Relaxed surfaces of Hf5Si4 (P41212)

Miller indices refer to the conventional cell with roughly a = 7.0 Å, c = 12.8 Å. A slab's termination, or an adsorbate's site, needn't be the most stable one. Unless it was free, the lattice is the bulk crystal's, which may come from another functional.

A (212) slab (80 Hf and 64 Si atoms), relaxed in r2SCAN with the first 59 atoms held:
144
Lattice="14.6397 0 0 -3.382 15.3662 0 0 0 27.1863" pbc="T T F"
Si -1.461 10.779 11.333
Hf 10.32 9.691 11.364
Hf 9.589 14.923 11.502
Hf 12.243 4.784 11.639
Si 9.387 3.687 11.667
Hf 1.977 7.547 11.716
Si 6.56 6.453 11.834
Hf 6.555 13.709 11.765
Hf 5.257 8.744 11.862
Si 5.609 2.669 12.066
Si 8.959 12.298 12.067
Hf 11.618 12.701 12.125
Hf 4.677 0.054 12.248
Si 7.916 8.514 12.198
Hf 9.263 6.209 12.283
Hf 8.014 1.26 12.363
Si 0.247 9.394 12.508
Hf 2.78 10.354 12.489
Si 5.31 11.324 12.472
Hf 0.94 4.051 12.604
Si 11.565 7.555 12.639
Hf 4.263 5.293 12.731
Si 3.24 2.61 12.842
Hf 0.258 11.997 13.104
Si -1.005 14.268 13.148
Si 10.87 0.496 13.151
Hf -0.545 6.887 13.342
Hf 3.6 13.203 13.296
Hf 13.275 1.779 13.525
Hf 7.285 4.263 13.475
Si 11.266 14.879 13.63
Hf 7.611 10.674 13.704
Si 3.696 8.024 13.812
Si 10.315 11.17 13.829
Si 1.988 6.222 14.035
Hf -2.028 9.724 14.074
Hf 10.32 3.247 14.19
Si 13.179 4.335 14.159
Hf 9.589 8.479 14.328
Hf 1.977 1.103 14.542
Si 6.005 12.609 14.493
Hf 8.861 13.706 14.464
Hf 6.555 7.264 14.591
Si 6.56 0.009 14.659
Hf 5.257 2.3 14.688
Si 8.959 5.854 14.893
Si 2.227 11.591 14.891
Si 7.916 2.069 15.023
Hf 11.618 6.257 14.95
Hf 1.295 8.976 15.074
Hf 5.881 15.131 15.109
Hf 4.632 10.182 15.189
Si 0.247 2.949 15.333
Hf 2.78 3.91 15.314
Si 5.31 4.88 15.298
Hf -2.442 12.973 15.43
Si 11.565 1.111 15.465
Hf 0.881 14.215 15.556
Si -0.142 11.532 15.667
Si 10.959 13.558 7.568
Hf 10.655 1.772 7.861
Hf -1.27 14.434 7.885
Si 0.055 12.174 8.031
Si -0.838 9.013 8.104
Hf 11.208 8.392 8.183
Si 1.762 1.649 8.568
Hf 12.94 6 8.636
Hf 13.696 0.737 8.718
Hf 1.13 7.33 8.806
Si 9.316 10.008 8.822
Hf -2.432 11.327 8.887
Hf 1.988 13.853 8.855
Si 12.428 3.336 8.998
Hf 5.209 15.119 8.986
Si 6.579 12.843 9.07
Si 5.614 9.024 9.168
Hf 0.446 3.784 9.29
Hf 10.067 4.712 9.261
Si 7.852 14.947 9.331
Si 8.654 2.416 9.441
Hf 9.311 12.642 9.419
Hf 6.151 1.385 9.639
Si 3.647 0.428 9.663
Hf 7.981 7.63 9.666
Hf 4.706 6.531 9.785
Si 3.275 9.054 9.838
Si -3.022 13.999 9.842
Hf 0.923 10.447 9.902
Hf 4.318 11.766 10.073
Hf 3.61 3.056 10.185
Si 10.879 6.994 10.309
Hf 6.984 4.327 10.384
Si 2.366 5.33 10.397
Hf 7.271 10.673 10.519
Hf -0.528 13.319 10.549
Hf -1.34 8.226 10.658
Si -0.044 5.934 10.81
Hf 11.003 1.782 10.866
Si 13.709 2.299 11.025
Si 3.701 14.475 10.973
Si 1.999 12.666 11.206
Hf 1.362 0.782 11.313
Si -1.009 7.851 15.919
Hf 0.261 5.558 15.958
Si 7.459 9.411 15.976
Hf 14.093 0.427 16.144
Hf 3.576 6.725 16.297
Hf 9.845 10.716 16.374
Hf 3.911 13.202 16.42
Hf 7.587 4.151 16.539
Si 11.241 8.456 16.458
Si 3.711 1.536 16.637
Hf 12.615 3.314 16.762
Si -1.388 15.126 16.848
Si 10.277 4.766 16.903
Hf 6.914 12.082 16.967
Si 9.737 13.309 17.065
Hf 6.528 0.879 17.242
Hf 9.653 2.078 17.211
Hf 8.872 7.297 17.165
Si 6.122 6.172 17.346
Hf -1.462 10.07 17.323
Si 3.127 9.041 17.353
Hf 1.777 11.227 17.625
Hf 1.284 2.439 17.719
Hf 4.601 3.786 17.723
Si 4.502 11.024 17.844
Si 5.616 14.778 17.797
Hf 8.202 15.306 17.802
Si 2.159 5.049 17.91
Hf 5.762 8.709 17.883
Hf 12.388 6.529 17.999
Hf 0.786 7.753 18.11
Si 1.94 13.918 18.145
Si 11.471 11.982 18.169
Hf -0.608 12.883 18.241
Si 8.129 9.798 18.312
Si -0.257 4.788 18.465
Si 13.546 1.537 18.701
Hf -3.048 14.675 18.758
Hf 3.572 0.301 18.945
Hf 10.757 9.375 18.951
Si 0.234 10.105 19.424
Si -1.432 8.501 19.587

A (213) slab (100 Hf and 80 Si atoms), relaxed in r2SCAN with the first 59 atoms held:
180
Lattice="15.734 0 0 -3.1468 15.9352 0 0 0 27.5288" pbc="T T F"
Hf -0.492 4.443 11.488
Si 9.918 4.932 11.511
Si 6.613 2.973 11.584
Hf -1.106 15.439 11.642
Si 4.548 13.217 11.732
Si 10.085 1.147 11.781
Hf 4.073 2.181 11.814
Hf 9.933 12.607 11.756
Hf 12.121 6.324 12.097
Si 5.649 9.481 12.279
Hf 6.76 14.451 12.313
Si 7.042 7.419 12.423
Hf 2.598 4.705 12.57
Hf 0.652 10.664 12.581
Si 1.746 15.682 12.615
Si 13.882 1.999 12.729
Hf 8.788 3.076 13.097
Si 2.827 12.077 13.13
Hf 13.195 12.558 13.142
Hf 1.116 7.285 13.338
Hf 8.488 9.748 13.286
Si 14.333 6.512 13.448
Si 10.841 8.268 13.368
Hf 3.221 9.436 13.587
Hf 11.471 15.417 13.562
Si 8.692 0.395 13.706
Si 11.023 4.35 13.668
Hf 5.686 4.97 13.657
Si 11.292 10.694 13.719
Si 7.857 12.363 13.729
Hf 0.549 13.516 13.718
Hf 0.953 2.13 13.761
Hf 5.368 11.622 13.818
Si 8.963 14.596 13.817
Hf 13.694 9.124 13.889
Hf 6.219 1.75 13.969
Hf 8.948 6.307 14.023
Si 3.624 6.797 14.046
Si 0.319 4.837 14.12
Hf 11.481 1.368 14.177
Si 3.791 3.011 14.316
Hf 13.513 4.045 14.349
Hf 3.639 14.471 14.291
Si -1.746 15.081 14.267
Hf 5.827 8.189 14.632
Hf 3.613 0.38 14.848
Si -0.645 11.345 14.814
Si 0.749 9.283 14.959
Si 14.333 1.611 15.15
Hf 12.038 6.569 15.105
Hf 10.093 12.528 15.116
Si 7.588 3.863 15.264
Hf 2.494 4.94 15.632
Si 12.268 13.941 15.665
Hf 6.902 14.423 15.677
Hf 2.194 11.613 15.821
Hf 10.557 9.149 15.873
Si 4.548 10.132 15.903
Si 8.039 8.376 15.983
Hf 15.201 1.032 7.529
Hf 13.277 6.974 7.562
Si -1.235 11.888 7.675
Si 7.743 14.081 7.751
Si -0.335 8.48 8.097
Hf 2.683 15.073 8.188
Hf 13.672 3.61 8.254
Si 7.622 4.525 8.258
Hf 10.034 8.811 8.426
Si 11.15 2.796 8.454
Hf 0.034 5.779 8.484
Hf 13.114 9.836 8.536
Hf 8.132 11.612 8.483
Si 7.782 0.741 8.585
Hf 5.406 6.113 8.586
Si 8.233 6.826 8.574
Si 2.59 12.475 8.608
Hf 2.185 7.834 8.688
Si 5.649 10.882 8.747
Si 0.501 3.11 8.789
Si 4.597 8.668 8.781
Hf -0.053 13.968 8.774
Si 12.918 1.146 8.941
Hf 2.438 1.245 8.94
Hf 10.364 14.394 8.861
Hf 10.609 5.381 9.02
Si 10.759 11.409 9.037
Hf 5.746 2.67 9.078
Si -2.539 15.172 9.057
Hf 10.351 0.259 9.239
Hf 5.255 13.545 9.167
Hf 0.511 10.783 9.4
Hf 2.741 4.472 9.461
Si 12.01 7.64 9.765
Hf 13.025 12.582 9.783
Hf 8.882 2.837 9.919
Si 13.361 5.571 9.888
Hf 6.958 8.771 9.92
Si 8.032 13.769 10.112
Si 4.495 0.12 10.164
Hf 15.103 1.237 10.543
Si 9.099 10.232 10.607
Hf 3.719 10.694 10.643
Hf 7.43 5.423 10.836
Si 1.39 6.368 10.792
Hf -0.986 7.869 10.79
Si 4.894 4.657 10.911
Hf 2.043 13.542 10.996
Si 1.568 2.551 11.15
Hf 12.011 3.132 11.139
Hf 9.534 7.583 11.079
Si 1.813 8.799 11.14
Si -1.604 10.5 11.198
Hf 6.828 11.639 11.197
Si -0.469 12.764 11.246
Si 11.865 14.495 11.185
Hf 7.252 0.241 11.255
Hf 11.644 9.804 11.255
Hf 4.234 7.251 11.389
Hf 9.373 15.847 11.424
Hf 8.354 1.34 16.1
Si 4.76 6.203 16.126
Hf 12.673 11.289 16.117
Hf -0.576 6.813 16.176
Si 1.575 14.229 16.24
Si 2.434 2.259 16.289
Hf 10.408 3.985 16.308
Si 5.049 12.539 16.288
Hf 9.989 15.385 16.252
Si 5.841 0.555 16.358
Hf 7.435 10.988 16.381
Hf -0.925 13.481 16.383
Hf -0.066 3.605 16.513
Hf 2.653 8.117 16.495
Si 13.097 8.636 16.537
Hf 5.207 3.27 16.686
Si 9.722 6.661 16.668
Si 10.896 0.978 16.788
Si 13.176 4.883 16.823
Hf 0.513 0.404 16.86
Hf 7.203 5.898 16.89
Hf -0.487 10.076 17.326
Si 8.801 13.218 17.37
Si 10.165 11.149 17.506
Hf 13.066 2.264 17.605
Hf 3.84 14.409 17.617
Si 7.992 3.46 17.67
Hf 5.76 8.43 17.72
Si 1.309 5.678 17.863
Hf 3.746 0.254 18.089
Hf 11.834 6.885 18.143
Hf 11.609 13.485 18.179
Si 6.03 15.805 18.273
Si 1.867 10.175 18.367
Hf 8.914 8.697 18.546
Hf 4.294 11.063 18.491
Hf 4.123 5.823 18.615
Si -1.803 12.084 18.607
Hf 2.039 3.243 18.654
Hf 1.084 12.853 18.68
Hf 6.405 13.132 18.747
Si 14.274 0.125 18.804
Si 14.166 7.902 18.786
Hf 12.182 9.969 18.781
Si -1.471 14.541 18.763
Hf 6.793 1.275 18.873
Si 11.832 4.292 18.936
Hf 8.608 15.307 18.911
Si -0.369 2.314 18.995
Hf 10.018 2.331 18.96
Hf 14.618 5.014 19.017
Hf 9.343 5.42 19.103
Si 6.892 10.465 19.119
Hf 0.971 7.82 19.226
Si 3.508 8.488 19.174
Si 4.536 2.822 19.353
Si 6.915 6.769 19.464
Hf 8.951 11.914 19.703
Hf 6.696 4.211 19.755
Si 2.307 15.016 19.791
Si 3.532 13.077 19.957

A (101) slab (40 Hf and 32 Si atoms), relaxed in r2SCAN:
72
Lattice="7.0365 0 0 0 14.6397 0 0 0 27.4186" pbc="T T F"
Si 5.801 3.31 7.588
Si 1.071 13.266 7.644
Hf 7.011 0.999 8.196
Si 2.216 6.645 8.191
Hf 3.605 2.056 8.398
Hf 1.075 4.272 8.712
Si 5.733 9.986 8.782
Hf 4.497 5.299 8.905
Hf 6.012 12.712 9.068
Hf 1.23 10.754 9.199
Hf 7.004 7.696 9.325
Hf 3.51 8.592 9.522
Si 3.888 11.247 9.845
Hf 2.416 13.693 9.824
Si 4.876 0.316 9.911
Si 1.512 1.886 10.12
Hf 5.794 2.827 10.375
Si 3.196 3.648 10.532
Si 6.636 5.376 10.69
Hf 2.299 6.163 10.958
Si 4.913 7.113 11.139
Si 1.457 8.756 11.256
Si 0.35 12.305 11.295
Hf 7.013 0.347 11.571
Hf 5.948 9.94 11.628
Hf 4.737 12.952 11.865
Hf 3.515 1.36 12.16
Hf 1.03 3.661 12.151
Hf 2.517 11.007 12.156
Si 2.059 13.696 12.567
Hf 4.584 4.694 12.717
Hf 0 7.038 12.761
Si 6.014 2.384 13.12
Hf 3.529 8.031 13.314
Si 2.102 5.629 13.618
Si 1.027 9.425 13.651
Si 4.546 10.832 13.768
Si 5.62 14.628 13.801
Hf 0.011 12.225 14.105
Si 2.496 3.233 14.298
Hf 1.066 0.923 14.701
Hf 3.518 13.219 14.657
Si 5.577 6.561 14.851
Hf 4.548 1.956 15.268
Hf 7.033 4.257 15.259
Hf 6.036 9.25 15.262
Hf 1.219 7.304 15.554
Hf 3.494 5.27 15.847
Hf 2.43 10.317 15.79
Si 3.868 7.951 16.124
Si 4.975 11.501 16.162
Si 1.395 13.143 16.28
Hf 5.817 14.094 16.461
Si 3.118 0.241 16.728
Si 6.714 1.97 16.886
Hf 2.275 2.79 17.043
Si 5.031 3.731 17.299
Si 1.358 5.302 17.508
Hf 5.934 6.564 17.595
Si 0.37 9.01 17.574
Hf 7.028 11.665 17.897
Hf 3.485 12.56 18.093
Hf 4.748 9.503 18.22
Hf 2.494 7.544 18.351
Hf 0.978 0.318 18.514
Si 2.215 10.271 18.636
Hf 4.594 1.345 18.707
Hf 0.086 3.561 19.02
Hf 3.493 4.618 19.222
Si 5.734 13.612 19.228
Si 2.283 2.307 19.83
Si 4.589 6.991 19.775

A (211) slab (80 Hf and 64 Si atoms), relaxed in r2SCAN with the first 54 atoms held:
144
Lattice="14.6397 0 0 6.764 14.2059 0 0 0 27.0348" pbc="T T F"
Hf 12.624 10.36 11.263
Hf 10.725 5.432 11.421
Hf 8.827 0.508 11.58
Hf 14.869 2.654 11.585
Hf 17.431 12.004 11.724
Hf 4.644 9.3 11.835
Hf 3.185 4.229 11.928
Hf 13.247 7.117 11.908
Hf 7.297 13.87 11.882
Si 8.195 6.2 12.013
Si 13.191 13.197 12.026
Hf 5.491 1.544 12.208
Hf 7.623 10.828 12.169
Hf 9.905 8.2 12.473
Si 10.264 2.913 12.629
Si 14.965 5.084 12.602
Si 10.326 10.756 12.675
Si 19.961 12.121 12.686
Hf 12.15 0.512 12.829
Si 4.546 6.74 12.919
Hf 6.219 4.618 13.108
Hf 16.526 7.098 13.113
Si 14.51 8.966 13.228
Si 16.878 9.744 13.205
Si 7.896 2.497 13.287
Hf 14.909 11.564 13.422
Si 8.97 12.627 13.613
Hf 2.511 1.053 13.692
Hf 12.565 3.928 13.68
Si 11.517 6.524 13.827
Si 14.448 1.526 13.888
Si 16.639 13.518 13.889
Hf 6.949 7.692 14.003
Hf 11.63 12.612 14.019
Si 4.118 3.076 14.215
Si 6.017 10.247 14.176
Hf 9.242 5 14.319
Hf 7.343 0.071 14.477
Hf 12.209 9.353 14.637
Hf 18.251 11.499 14.642
Hf 14.049 6.643 14.78
Hf 15.901 3.94 14.892
Hf 18.555 8.51 14.939
Hf 9.865 1.757 14.964
Hf 6.567 13.074 14.984
Si 4.813 0.84 15.069
Si 9.809 7.837 15.082
Hf 4.241 5.468 15.225
Hf 8.873 10.39 15.264
Hf 6.523 2.839 15.529
Si 6.944 5.396 15.732
Si 16.579 6.761 15.743
Si 13.646 11.758 15.685
Si 18.347 13.929 15.658
Si 8.738 8.942 7.548
Si 11.531 3.114 7.641
Hf 9.103 11.567 7.581
Si 6.621 12.469 7.773
Hf 12.338 0.561 7.888
Hf 11.364 8.988 7.92
Si 6.387 7.051 7.955
Si 16.623 9.785 7.976
Si 10.613 13.723 8.176
Hf 6.884 4.428 8.315
Hf 14.121 10.687 8.413
Hf 3.911 8.018 8.508
Hf 9.381 1.489 8.572
Hf 14.025 3.186 8.615
Si 9.776 4.353 8.798
Hf 3.853 5.015 8.773
Hf 12.226 5.739 8.766
Hf 16.619 12.492 8.766
Hf 1.233 0.456 8.946
Si 11.565 11.487 8.855
Hf 6.553 9.734 8.993
Hf 4.316 1.926 9.091
Hf 8.894 6.895 9.304
Si 13.643 8.162 9.343
Hf 13.213 13.565 9.32
Si 1.946 3.241 9.456
Si 18.315 10.431 9.561
Si 6.952 1.899 9.677
Si 7.909 12.111 9.869
Hf 15.489 5.772 9.963
Hf 9.582 9.974 10.064
Hf 19.892 12.497 10.065
Si 11.097 0.107 10.227
Si 13.471 0.943 10.215
Si 11.309 7.864 10.251
Hf 11.486 2.735 10.364
Si 5.533 3.796 10.575
Hf 5.887 6.418 10.575
Hf 15.899 9.257 10.679
Si 14.893 11.883 10.711
Si 17.816 6.905 10.756
Si 13.248 4.601 10.892
Hf 8.255 3.779 10.955
Hf 10.338 13.02 10.986
Si 2.671 1.428 11.129
Si 7.484 8.436 11.207
Hf 15.541 9.42 15.817
Si 1.146 1.392 15.98
Hf 9.587 13.447 16.143
Hf 13.132 1.741 16.168
Si 11.131 3.59 16.23
Si 13.525 4.363 16.248
Si 11.299 11.317 16.38
Hf 11.493 6.195 16.533
Si 5.642 7.297 16.657
Hf 15.969 12.774 16.659
Hf 5.879 9.93 16.793
Si 8.15 1.175 16.878
Hf 3.544 2.377 16.911
Si 13.291 8.195 16.932
Si 17.828 10.38 16.95
Hf 8.319 7.221 17.113
Si 7.51 11.973 17.343
Hf 12.61 13.823 17.344
Si 2.677 4.944 17.482
Hf 8.71 3.889 17.565
Hf 10.763 8.92 17.64
Hf 14.793 6.098 17.727
Hf 10.689 1.319 17.901
Hf 17.887 7.738 17.898
Hf 19.172 12.718 17.909
Hf 15.264 3.147 18.025
Hf 5.589 4.975 18.077
Si 8.251 9.755 18.145
Hf 13.369 10.602 18.064
Si 6.092 2.29 18.199
Hf 0.873 0.199 18.279
Hf 12.248 3.934 18.637
Si 15.223 8.576 18.552
Hf 10.042 11.811 18.581
Si 3.528 0.25 18.681
Si 10.121 5.925 18.795
Si 13.206 1.379 18.898
Si 18.996 10.07 19.075
Hf 6.278 8.065 19.17
Hf 16.417 10.771 19.173
Si 14.464 12.703 19.185
Si 16.825 13.374 19.278
Si 7.802 5.837 19.383
Hf 8.122 1.088 19.456

A (210) slab (80 Hf and 64 Si atoms), relaxed in r2SCAN:
144
Lattice="12.8378 0 0 0 15.734 0 0 0 28.542" pbc="T T F"
Si 8.918 12.181 7.51
Hf 6.484 13.198 7.932
Si 4.195 14.486 8.235
Hf 9.618 9.482 8.53
Hf 7.922 6.702 8.565
Hf 11.256 11.97 8.63
Si 5.544 5.557 8.705
Si 0.825 10.832 8.831
Hf 9.185 14.694 8.796
Hf 4.732 8.06 8.913
Hf 10.071 4.26 8.975
Hf 1.758 13.356 9.037
Hf 6.067 0.488 9.207
Si 8.717 1.825 9.191
Si 10.609 7.006 9.28
Si 5.346 10.669 9.288
Si 0.797 0.215 9.451
Si 4.285 2.702 9.46
Hf 0.406 5.839 9.469
Si 2.107 7.886 9.554
Si 7.221 9.032 9.651
Si 11.879 14.308 9.677
Hf 7.929 11.589 9.998
Hf 11.213 1.148 10.105
Hf 6.934 3.745 10.161
Hf 12.336 8.897 10.305
Hf 1.712 2.55 10.431
Hf 4.859 12.982 10.448
Si 12.119 3.605 10.52
Si 7.314 14.069 10.455
Hf 3.219 15.654 10.458
Hf 3.586 5.261 10.609
Hf 2.77 10.419 10.675
Si 8.808 5.679 10.786
Si 10.401 10.793 10.785
Hf 6.402 6.825 11.105
Hf 12.815 12.049 11.199
Si 3.987 8.028 11.449
Hf 8.064 0.636 11.573
Hf 9.184 8.44 11.614
Si 2.394 13.235 11.556
Hf 9.664 3.208 11.711
Hf 10.051 13.665 11.725
Hf 11.272 5.824 11.786
Si 5.592 15.224 11.788
Si 1.009 4.716 11.892
Hf 4.825 2.011 11.971
Hf 6.006 9.87 12.105
Hf 1.556 7.246 12.204
Hf 0.391 15.101 12.194
Si 5.469 4.533 12.482
Si 8.658 11.236 12.511
Si 10.616 0.702 12.613
Si 0.79 9.775 12.567
Si 2.253 1.333 12.742
Si 4.17 11.848 12.714
Si 7.247 2.804 12.886
Si 11.864 8.029 13.012
Hf 6.83 13.15 13.184
Hf 12.442 2.652 13.266
Hf 7.976 5.336 13.269
Hf 11.186 10.546 13.341
Hf 4.834 6.76 13.648
Si 7.367 7.831 13.569
Si 12.019 13.048 13.621
Hf 3.601 14.645 13.624
Hf 3.199 9.374 13.729
Hf 2.822 4.122 13.8
Hf 1.642 11.958 13.783
Si 8.806 15.07 13.792
Si 10.448 4.542 13.996
Hf 6.419 0.55 14.181
Hf 0 5.744 14.361
Si 4.029 1.752 14.545
Hf 9.241 2.172 14.742
Si 2.387 6.957 14.75
Hf 8.061 10.069 14.759
Hf 9.618 12.654 14.813
Hf 10.02 7.383 14.918
Si 5.6 8.98 14.921
Hf 11.253 15.268 14.894
Si 0.948 14.196 14.973
Hf 4.767 11.481 15.201
Hf 1.557 0.958 15.273
Hf 6.023 3.642 15.276
Hf 0.412 8.878 15.358
Si 5.445 13.998 15.529
Si 0.828 3.49 15.656
Si 8.672 4.96 15.8
Si 10.589 10.18 15.828
Si 4.198 5.591 15.929
Si 2.239 10.791 16.031
Si 7.208 12.252 15.975
Si 11.888 1.76 16.06
Hf 6.81 6.927 16.348
Hf 7.975 14.782 16.338
Hf 12.424 12.157 16.437
Si 7.428 1.578 16.65
Hf 11.243 4.282 16.571
Hf 4.853 0.469 16.756
Hf 3.245 3.086 16.831
Si 12.011 6.804 16.754
Hf 3.632 8.363 16.817
Hf 2.765 13.587 16.928
Hf 1.645 5.658 16.969
Si 8.813 8.793 16.986
Si 10.406 13.999 17.093
Hf 6.396 9.978 17.343
Hf 12.821 15.203 17.437
Si 2.39 0.615 17.756
Si 3.982 11.234 17.757
Hf 10.005 1.033 17.933
Hf 9.189 11.609 17.867
Si 5.7 2.688 18.022
Hf 8.131 3.744 18.111
Hf 9.638 6.373 18.084
Si 0.896 7.958 18.087
Hf 11.278 9.046 18.094
Hf 5.917 13.131 18.237
Hf 0.515 2.549 18.381
Hf 4.794 5.146 18.437
Hf 1.51 10.438 18.544
Si 5.46 7.72 18.865
Si 0.802 12.996 18.891
Si 8.526 14.141 18.988
Hf 6.825 0.455 19.073
Si 10.704 3.591 19.082
Si 7.216 6.078 19.091
Hf 12.486 5.806 19.335
Si 11.765 11.359 19.254
Si 4.19 15.022 19.262
Si 2.298 4.469 19.351
Hf 8.177 8.672 19.505
Hf 3.652 2.034 19.567
Hf 11.151 13.967 19.629
Hf 2.766 7.334 19.746
Si 7.244 11.196 19.711
Si 11.963 0.737 19.837
Hf 4.837 10.057 19.912
Hf 3.199 12.546 20.012
Hf 1.503 15.325 19.977
Si 10.614 7.542 20.307
Hf 0.065 8.83 20.61
Si 2.499 9.846 21.032
